Relaxed structures: P4/mbm Ta3B2(110) on Fddd TiSi2(010)

3 cells of Ta3B2(110) on 4 of TiSi2(010), with [1-10] along [001]; the film is strained by −2.5% and −2.9% in the plane and +1.4% along its normal. The learned potential PET-MAD placed the film on the substrate, for up to three pairs of terminations. DFT then relaxed up to 6 Å on each side of the interface, with the rest of the substrate held and the rest of the film rigid, and the same atoms of each slab alone.

The interface (36 B, 48 Si, 54 Ta and 24 Ti atoms), relaxed in r2SCAN+rVV10:
162
Lattice="0 8.5082 0 -9.5545 0 0 0 0 38.4" pbc="T T F"
Si -5.982 2.115 6.671
Si -1.204 2.115 6.671
Si -8.37 6.37 6.671
Si -3.593 6.37 6.671
Ti -7.161 4.252 7.205
Ti -2.383 4.252 7.205
Ti -9.549 8.506 7.205
Ti -4.772 8.506 7.205
Si -8.36 2.13 7.947
Si -3.583 2.13 7.947
Si -5.972 6.384 7.947
Si -1.194 6.384 7.947
Si -7.164 0.001 8.351
Si -2.387 0.001 8.351
Si -9.553 4.255 8.351
Si -4.775 4.255 8.351
Ti -5.974 2.128 9.278
Ti -1.197 2.128 9.278
Ti -8.362 6.383 9.278
Ti -3.585 6.383 9.278
Si -4.778 0.001 9.961
Si -0.001 0.001 9.961
Si -7.167 4.255 9.961
Si -2.389 4.255 9.961
Si -8.364 2.126 10.518
Si -3.587 2.126 10.518
Si -5.975 6.38 10.518
Si -1.198 6.38 10.518
Ti -7.166 0.001 11.252
Ti -2.388 0.001 11.252
Ti -4.777 4.255 11.252
Ti 0 4.255 11.252
Si -5.971 2.127 11.976
Si -1.194 2.127 11.976
Si -8.36 6.381 11.976
Si -3.583 6.381 11.976
Si -4.777 0 12.598
Si 0 0 12.598
Si -7.166 4.254 12.598
Si -2.389 4.254 12.598
Ti -8.385 2.123 13.334
Ti -5.96 6.386 13.328
Ti -1.17 6.388 13.335
Ti -3.601 2.126 13.361
Si -7.154 0.012 14.006
Si -2.381 8.493 14.007
Si -9.548 4.27 14.061
Si -4.789 4.26 14.096
Si -1.242 2.13 14.571
Si -6.067 2.175 14.671
Si -8.307 6.391 14.688
Si -3.528 6.377 14.679
Ti -4.737 0.052 15.232
Ti -0.002 8.506 15.359
Ti -2.407 4.241 15.459
Ti -7.185 4.301 15.571
Si -8.616 2.32 15.929
Si -5.736 6.279 15.957
Si -1.103 6.257 15.973
Si -4.041 2.489 16.057
Si -0.191 4.205 16.987
Si -6.417 8.223 16.981
Ti -1.638 1.838 17.138
Ti -3.441 6.62 17.332
Ti -8.359 6.538 17.428
Ti -6.187 2.289 17.453
Si -4.14 0.661 17.642
Si -8.331 0.839 17.657
Si -1.128 7.84 17.666
Si -5.171 4.639 17.901
Si -2.55 4.229 18.264
Si -7.644 4.224 18.451
Ta -5.954 8.46 19.564
Ta -2.725 8.459 19.63
Ta -9.19 8.392 19.749
Ta -4.32 2.144 19.91
Ta -1.197 6.226 19.929
Ta -7.59 2.061 20.003
Ta -1.15 2.168 19.962
Ta -4.355 6.263 19.983
Ta -7.516 6.321 20.078
Ta -5.956 4.173 20.797
Ta -9.102 4.209 20.869
Ta -2.752 4.201 20.923
B -4.359 8.45 21.329
B -1.192 8.444 21.414
B -7.525 8.451 21.378
Ta -9.127 1.458 22.323
Ta -5.939 1.45 22.293
Ta -2.776 1.466 22.293
B -7.528 3.255 22.31
B -4.37 3.26 22.309
B -1.155 3.275 22.329
B -7.527 5.122 22.321
B -4.367 5.119 22.316
B -1.157 5.139 22.335
Ta -9.139 6.937 22.337
Ta -5.935 6.936 22.31
Ta -2.763 6.935 22.313
B -7.532 8.45 23.287
B -4.352 8.454 23.265
B -1.179 8.458 23.283
Ta -9.126 4.197 23.921
Ta -5.944 4.194 23.909
Ta -2.766 4.196 23.921
Ta -7.534 2.068 24.534
Ta -4.355 2.067 24.53
Ta -1.17 2.073 24.536
Ta -7.534 6.322 24.537
Ta -4.356 6.324 24.533
Ta -1.171 6.325 24.539
Ta -9.131 8.452 25.189
Ta -5.946 8.452 25.189
Ta -2.761 8.452 25.189
B -7.538 4.198 25.796
B -4.353 4.198 25.796
B -1.169 4.198 25.796
B -7.538 0.872 26.761
B -4.354 0.872 26.761
B -1.169 0.872 26.761
Ta -9.131 2.684 26.76
Ta -5.946 2.684 26.76
Ta -2.761 2.684 26.76
Ta -9.131 5.712 26.76
Ta -5.946 5.712 26.76
Ta -2.761 5.712 26.76
B -7.538 7.524 26.76
B -4.354 7.524 26.76
B -1.169 7.524 26.76
B -7.538 4.198 27.716
B -4.354 4.198 27.716
B -1.169 4.198 27.716
Ta -9.13 8.452 28.326
Ta -5.946 8.452 28.326
Ta -2.761 8.452 28.326
Ta -7.538 2.059 28.974
Ta -4.353 2.059 28.974
Ta -1.168 2.059 28.974
Ta -7.538 6.335 28.975
Ta -4.353 6.335 28.975
Ta -1.168 6.335 28.975
Ta -9.13 4.197 29.639
Ta -5.945 4.197 29.639
Ta -2.76 4.197 29.639
B -7.539 8.45 30.147
B -4.354 8.45 30.147
B -1.169 8.45 30.147
B -7.539 3.292 31.045
B -4.354 3.292 31.045
B -1.169 3.292 31.045
B -7.539 5.104 31.043
B -4.354 5.104 31.043
B -1.169 5.104 31.043
Ta -9.132 1.462 31.252
Ta -5.947 1.462 31.252
Ta -2.763 1.462 31.252
Ta -9.13 6.931 31.253
Ta -5.945 6.931 31.253
Ta -2.76 6.931 31.253
B -7.537 8.45 31.88
B -4.352 8.45 31.88
B -1.167 8.45 31.88

The strained slab of P4/mbm Ta3B2(110) alone (36 B and 54 Ta atoms), relaxed in r2SCAN+rVV10:
90
Lattice="0 8.5082 0 -9.5545 0 0 0 0 25.6" pbc="T T F"
Ta -9.419 8.494 6.657
Ta -6.234 8.494 6.657
Ta -3.049 8.494 6.657
Ta -7.827 2.106 7.064
Ta -4.642 2.106 7.064
Ta -1.457 2.106 7.064
Ta -7.827 6.374 7.064
Ta -4.642 6.374 7.064
Ta -1.457 6.374 7.064
Ta -9.419 4.24 7.903
Ta -6.234 4.24 7.903
Ta -3.049 4.24 7.903
B -7.827 8.494 8.388
B -4.642 8.494 8.388
B -1.457 8.494 8.388
Ta -9.419 1.496 9.351
Ta -6.234 1.496 9.351
Ta -3.049 1.496 9.351
B -7.827 3.302 9.352
B -4.642 3.302 9.352
B -1.457 3.302 9.352
B -7.827 5.177 9.352
B -4.642 5.177 9.352
B -1.457 5.177 9.352
Ta -9.419 6.984 9.351
Ta -6.234 6.984 9.351
Ta -3.049 6.984 9.351
B -7.827 8.494 10.332
B -4.642 8.494 10.332
B -1.457 8.494 10.332
Ta -9.419 4.24 10.946
Ta -6.234 4.24 10.946
Ta -3.049 4.24 10.946
Ta -7.827 2.115 11.576
Ta -4.642 2.115 11.576
Ta -1.457 2.115 11.576
Ta -7.827 6.364 11.576
Ta -4.642 6.364 11.576
Ta -1.457 6.364 11.576
Ta -9.419 8.493 12.229
Ta -6.234 8.493 12.229
Ta -3.049 8.493 12.229
B -7.826 4.24 12.836
B -4.641 4.24 12.836
B -1.457 4.24 12.836
B -7.827 0.913 13.801
B -4.642 0.913 13.801
B -1.457 0.913 13.801
Ta -9.419 2.725 13.801
Ta -6.234 2.725 13.801
Ta -3.049 2.725 13.801
Ta -9.419 5.754 13.801
Ta -6.234 5.754 13.801
Ta -3.049 5.754 13.801
B -7.827 7.566 13.801
B -4.642 7.566 13.801
B -1.457 7.566 13.801
B -7.827 4.24 14.756
B -4.642 4.24 14.756
B -1.457 4.24 14.756
Ta -9.419 8.493 15.367
Ta -6.234 8.493 15.367
Ta -3.049 8.493 15.367
Ta -7.826 2.101 16.015
Ta -4.641 2.101 16.015
Ta -1.456 2.101 16.015
Ta -7.826 6.377 16.015
Ta -4.641 6.377 16.015
Ta -1.456 6.377 16.015
Ta -9.418 4.239 16.68
Ta -6.233 4.239 16.68
Ta -3.049 4.239 16.68
B -7.827 8.492 17.187
B -4.642 8.492 17.187
B -1.457 8.492 17.187
B -7.827 3.334 18.086
B -4.642 3.334 18.086
B -1.457 3.334 18.086
B -7.827 5.146 18.083
B -4.642 5.146 18.083
B -1.457 5.146 18.083
Ta -9.42 1.504 18.292
Ta -6.235 1.504 18.292
Ta -3.051 1.504 18.292
Ta -9.418 6.973 18.294
Ta -6.233 6.973 18.294
Ta -3.048 6.973 18.294
B -7.825 8.492 18.92
B -4.64 8.492 18.92
B -1.455 8.492 18.92

The strained slab of P4/mbm Ta3B2(110) alone (36 B and 54 Ta atoms), relaxed in r2SCAN+rVV10:
90
Lattice="0 8.5082 0 -9.5545 0 0 0 0 26.88" pbc="T T F"
Ta -8.209 0.998 6.807
Ta -5.024 0.998 6.807
Ta -1.84 0.997 6.807
Ta -6.617 3.058 7.541
Ta -3.432 3.059 7.541
Ta -0.247 3.058 7.541
B -8.21 7.488 8.234
B -5.025 7.488 8.234
B -1.84 7.488 8.234
Ta -6.617 5.946 8.928
Ta -3.432 5.946 8.928
Ta -0.247 5.946 8.928
Ta -6.617 0.428 9.038
Ta -3.432 0.428 9.038
Ta -0.247 0.428 9.038
B -8.21 2.214 8.99
B -5.025 2.214 8.99
B -1.84 2.214 8.99
B -8.21 4.045 8.976
B -5.025 4.045 8.976
B -1.84 4.045 8.976
B -8.21 7.404 10.021
B -5.025 7.404 10.021
B -1.84 7.404 10.021
Ta -6.617 3.151 10.587
Ta -3.432 3.151 10.587
Ta -0.247 3.151 10.587
Ta -8.209 1.024 11.232
Ta -5.025 1.024 11.232
Ta -1.84 1.024 11.232
Ta -8.21 5.271 11.176
Ta -5.025 5.271 11.176
Ta -1.84 5.271 11.176
Ta -6.617 7.386 11.869
Ta -3.432 7.386 11.869
Ta -0.247 7.386 11.869
B -8.21 3.157 12.474
B -5.025 3.157 12.474
B -1.84 3.157 12.474
Ta -6.617 1.631 13.439
Ta -3.432 1.631 13.439
Ta -0.247 1.631 13.439
Ta -6.617 4.659 13.439
Ta -3.432 4.659 13.439
Ta -0.247 4.659 13.439
B -8.209 6.471 13.439
B -5.025 6.471 13.439
B -1.84 6.471 13.439
B -8.209 8.327 13.439
B -5.025 8.327 13.439
B -1.84 8.327 13.439
B -8.209 3.145 14.403
B -5.024 3.145 14.403
B -1.839 3.145 14.403
Ta -6.617 7.389 14.996
Ta -3.433 7.389 14.996
Ta -0.248 7.389 14.996
Ta -8.21 1.022 15.625
Ta -5.025 1.022 15.625
Ta -1.84 1.022 15.625
Ta -8.209 5.273 15.682
Ta -5.024 5.273 15.682
Ta -1.839 5.273 15.682
Ta -6.618 3.143 16.275
Ta -3.433 3.143 16.275
Ta -0.248 3.143 16.275
B -8.21 7.379 16.837
B -5.025 7.379 16.837
B -1.84 7.379 16.837
Ta -6.616 0.432 17.814
Ta -3.431 0.432 17.814
Ta -0.247 0.432 17.814
B -8.211 4.076 17.819
B -5.026 4.076 17.819
B -1.841 4.076 17.819
B -8.212 2.225 17.862
B -5.027 2.225 17.862
B -1.843 2.225 17.862
Ta -6.615 5.938 17.942
Ta -3.431 5.938 17.942
Ta -0.246 5.938 17.942
B -8.209 7.476 18.621
B -5.024 7.476 18.621
B -1.839 7.476 18.621
Ta -6.622 3.115 19.284
Ta -3.437 3.115 19.284
Ta -0.252 3.115 19.284
Ta -8.211 0.949 19.98
Ta -5.027 0.949 19.98
Ta -1.842 0.949 19.98

The interface (36 B, 48 Si, 54 Ta and 24 Ti atoms), relaxed in r2SCAN+rVV10:
162
Lattice="0 8.5082 0 -9.5545 0 0 0 0 38.4" pbc="T T F"
Si -5.982 2.115 6.908
Si -1.204 2.115 6.908
Si -8.37 6.37 6.908
Si -3.593 6.37 6.908
Ti -7.161 4.252 7.442
Ti -2.383 4.252 7.442
Ti -9.549 8.506 7.442
Ti -4.772 8.506 7.442
Si -8.36 2.13 8.184
Si -3.583 2.13 8.184
Si -5.972 6.384 8.184
Si -1.194 6.384 8.184
Si -7.164 0.001 8.588
Si -2.387 0.001 8.588
Si -9.553 4.255 8.588
Si -4.775 4.255 8.588
Ti -5.974 2.128 9.515
Ti -1.197 2.128 9.515
Ti -8.362 6.383 9.515
Ti -3.585 6.383 9.515
Si -4.778 0.001 10.198
Si -0.001 0.001 10.198
Si -7.167 4.255 10.198
Si -2.389 4.255 10.198
Si -8.364 2.126 10.756
Si -3.587 2.126 10.756
Si -5.975 6.38 10.756
Si -1.198 6.38 10.756
Ti -7.166 0.001 11.489
Ti -2.388 0.001 11.489
Ti -4.777 4.255 11.489
Ti 0 4.255 11.489
Si -5.971 2.127 12.213
Si -1.194 2.127 12.213
Si -8.36 6.381 12.213
Si -3.583 6.381 12.213
Si -4.777 0 12.835
Si 0 0 12.835
Si -7.166 4.254 12.835
Si -2.389 4.254 12.835
Ti -1.194 6.396 13.546
Ti -8.36 2.126 13.607
Ti -3.59 2.122 13.636
Ti -5.983 6.389 13.613
Si -9.552 4.277 14.254
Si -4.771 4.281 14.306
Si -2.409 8.478 14.319
Si -7.172 0.008 14.395
Si -6.001 2.146 14.743
Si -1.184 2.146 14.694
Si -8.381 6.425 14.835
Si -3.569 6.367 14.867
Ti -7.176 4.322 15.604
Ti -4.805 8.49 15.627
Ti -9.532 0.078 15.691
Ti -2.406 4.192 15.75
Si -1.193 6.378 16.163
Si -8.152 2.14 16.298
Si -4.126 2.377 16.379
Si -5.892 6.348 16.364
Si -9.503 4.355 16.75
Si -1.789 1.575 16.899
Si -7.033 8.502 17.093
Ti -8.477 6.517 17.537
Ti -3.393 6.55 17.488
Si -4.709 4.393 17.668
Si -3.834 0.488 17.987
Si -1.15 7.921 18.017
Si -7.473 4.145 18.142
Si -1.477 3.438 18.211
Ti -5.962 2.042 18.356
Ti -9.192 1.547 18.568
B -1.217 6.087 19.157
B -7.549 5.919 19.348
B -4.476 5.974 19.263
Ta -6.056 7.579 19.838
B -4.403 0.965 19.963
B -7.621 2.662 20.027
Ta -9.247 4.478 20.001
Ta -2.841 4.554 20.008
Ta -2.828 7.557 20.023
B -7.6 0.905 20.084
B -1.245 2.609 20.103
B -4.406 2.703 20.147
Ta -5.949 4.48 20.144
Ta -9.197 7.523 20.103
B -1.213 0.846 20.167
B -1.25 6.031 21.009
B -4.431 6.058 21.028
B -7.592 6.001 21.064
Ta -6.012 1.778 21.592
Ta -2.833 1.768 21.637
Ta -9.188 1.775 21.656
Ta -1.244 3.901 22.25
Ta -7.575 8.15 22.244
Ta -4.446 8.159 22.213
Ta -7.608 3.89 22.267
Ta -4.406 3.906 22.288
Ta -1.238 8.146 22.274
Ta -9.197 6.027 22.907
Ta -6.008 6.026 22.903
Ta -2.831 6.032 22.903
B -7.601 1.769 23.516
B -4.425 1.765 23.512
B -1.238 1.775 23.526
Ta -9.197 0.264 24.483
Ta -6.013 0.263 24.474
Ta -2.833 0.263 24.479
Ta -9.199 3.283 24.481
Ta -6.013 3.281 24.489
Ta -2.831 3.282 24.486
B -7.608 5.102 24.483
B -4.421 5.112 24.487
B -1.239 5.102 24.483
B -1.237 6.948 24.488
B -7.608 6.952 24.481
B -4.421 6.958 24.479
B -7.606 1.772 25.455
B -4.422 1.772 25.455
B -1.237 1.772 25.455
Ta -9.199 6.026 26.063
Ta -6.014 6.026 26.063
Ta -2.83 6.026 26.063
Ta -7.606 3.9 26.705
Ta -4.421 3.9 26.705
Ta -1.237 3.9 26.705
Ta -7.607 8.153 26.704
Ta -4.422 8.153 26.704
Ta -1.238 8.153 26.704
Ta -9.2 1.772 27.305
Ta -6.015 1.772 27.305
Ta -2.83 1.772 27.305
B -7.608 6.026 27.945
B -4.423 6.026 27.945
B -1.238 6.026 27.945
B -7.608 0.84 28.91
B -4.423 0.84 28.91
B -1.239 0.84 28.91
B -7.607 2.702 28.909
B -4.422 2.702 28.909
B -1.238 2.702 28.909
Ta -9.199 4.509 28.905
Ta -6.014 4.509 28.905
Ta -2.83 4.509 28.905
Ta -9.2 7.543 28.902
Ta -6.015 7.543 28.902
Ta -2.83 7.543 28.902
B -7.608 6.026 29.876
B -4.423 6.026 29.876
B -1.238 6.026 29.876
Ta -9.2 1.773 30.367
Ta -6.015 1.773 30.367
Ta -2.83 1.773 30.367
Ta -7.608 3.885 31.218
Ta -4.424 3.885 31.218
Ta -1.239 3.885 31.218
Ta -7.609 8.174 31.217
Ta -4.424 8.174 31.217
Ta -1.239 8.174 31.217
Ta -9.201 6.031 31.612
Ta -6.016 6.031 31.612
Ta -2.831 6.031 31.612

The strained slab of P4/mbm Ta3B2(110) alone (36 B and 54 Ta atoms), relaxed in r2SCAN+rVV10:
90
Lattice="0 8.5082 0 -9.5545 0 0 0 0 25.6" pbc="T T F"
B -7.853 6.093 6.598
B -4.668 6.093 6.598
B -1.483 6.093 6.598
Ta -9.445 4.589 7.304
Ta -6.26 4.589 7.304
Ta -3.076 4.589 7.304
Ta -9.445 7.598 7.304
Ta -6.26 7.598 7.304
Ta -3.076 7.598 7.304
B -7.853 0.923 7.47
B -4.668 0.923 7.47
B -1.483 0.923 7.47
B -7.853 2.756 7.47
B -4.668 2.756 7.47
B -1.483 2.756 7.47
B -7.853 6.094 8.391
B -4.668 6.094 8.391
B -1.483 6.094 8.391
Ta -9.445 1.839 8.839
Ta -6.26 1.839 8.839
Ta -3.076 1.839 8.839
Ta -7.853 3.975 9.565
Ta -4.668 3.975 9.565
Ta -1.483 3.975 9.565
Ta -7.853 8.212 9.565
Ta -4.668 8.212 9.565
Ta -1.483 8.212 9.565
Ta -9.445 6.093 10.203
Ta -6.26 6.093 10.203
Ta -3.076 6.093 10.203
B -7.853 1.84 10.824
B -4.668 1.84 10.824
B -1.483 1.84 10.824
Ta -9.445 0.331 11.783
Ta -6.261 0.331 11.783
Ta -3.076 0.331 11.783
Ta -9.445 3.348 11.783
Ta -6.26 3.348 11.783
Ta -3.076 3.348 11.783
B -7.853 5.166 11.79
B -4.668 5.166 11.789
B -1.483 5.166 11.789
B -7.853 7.021 11.789
B -4.668 7.021 11.789
B -1.483 7.021 11.789
B -7.853 1.84 12.76
B -4.668 1.84 12.76
B -1.483 1.84 12.76
Ta -9.445 6.093 13.368
Ta -6.261 6.093 13.368
Ta -3.076 6.093 13.368
Ta -7.853 3.967 14.01
Ta -4.668 3.967 14.01
Ta -1.483 3.967 14.01
Ta -7.853 8.22 14.009
Ta -4.669 8.22 14.009
Ta -1.484 8.22 14.009
Ta -9.446 1.839 14.61
Ta -6.261 1.839 14.61
Ta -3.076 1.839 14.61
B -7.854 6.093 15.25
B -4.669 6.093 15.25
B -1.484 6.093 15.25
B -7.854 0.907 16.215
B -4.67 0.907 16.215
B -1.485 0.907 16.215
B -7.854 2.769 16.214
B -4.669 2.769 16.214
B -1.484 2.769 16.214
Ta -9.445 4.576 16.21
Ta -6.261 4.576 16.21
Ta -3.076 4.576 16.21
Ta -9.446 7.61 16.207
Ta -6.261 7.61 16.207
Ta -3.077 7.61 16.207
B -7.854 6.093 17.18
B -4.669 6.093 17.18
B -1.485 6.093 17.18
Ta -9.446 1.84 17.672
Ta -6.261 1.84 17.672
Ta -3.076 1.84 17.672
Ta -7.855 3.952 18.523
Ta -4.67 3.952 18.523
Ta -1.485 3.952 18.523
Ta -7.855 8.242 18.521
Ta -4.67 8.242 18.521
Ta -1.485 8.242 18.521
Ta -9.447 6.098 18.917
Ta -6.263 6.098 18.917
Ta -3.078 6.098 18.917
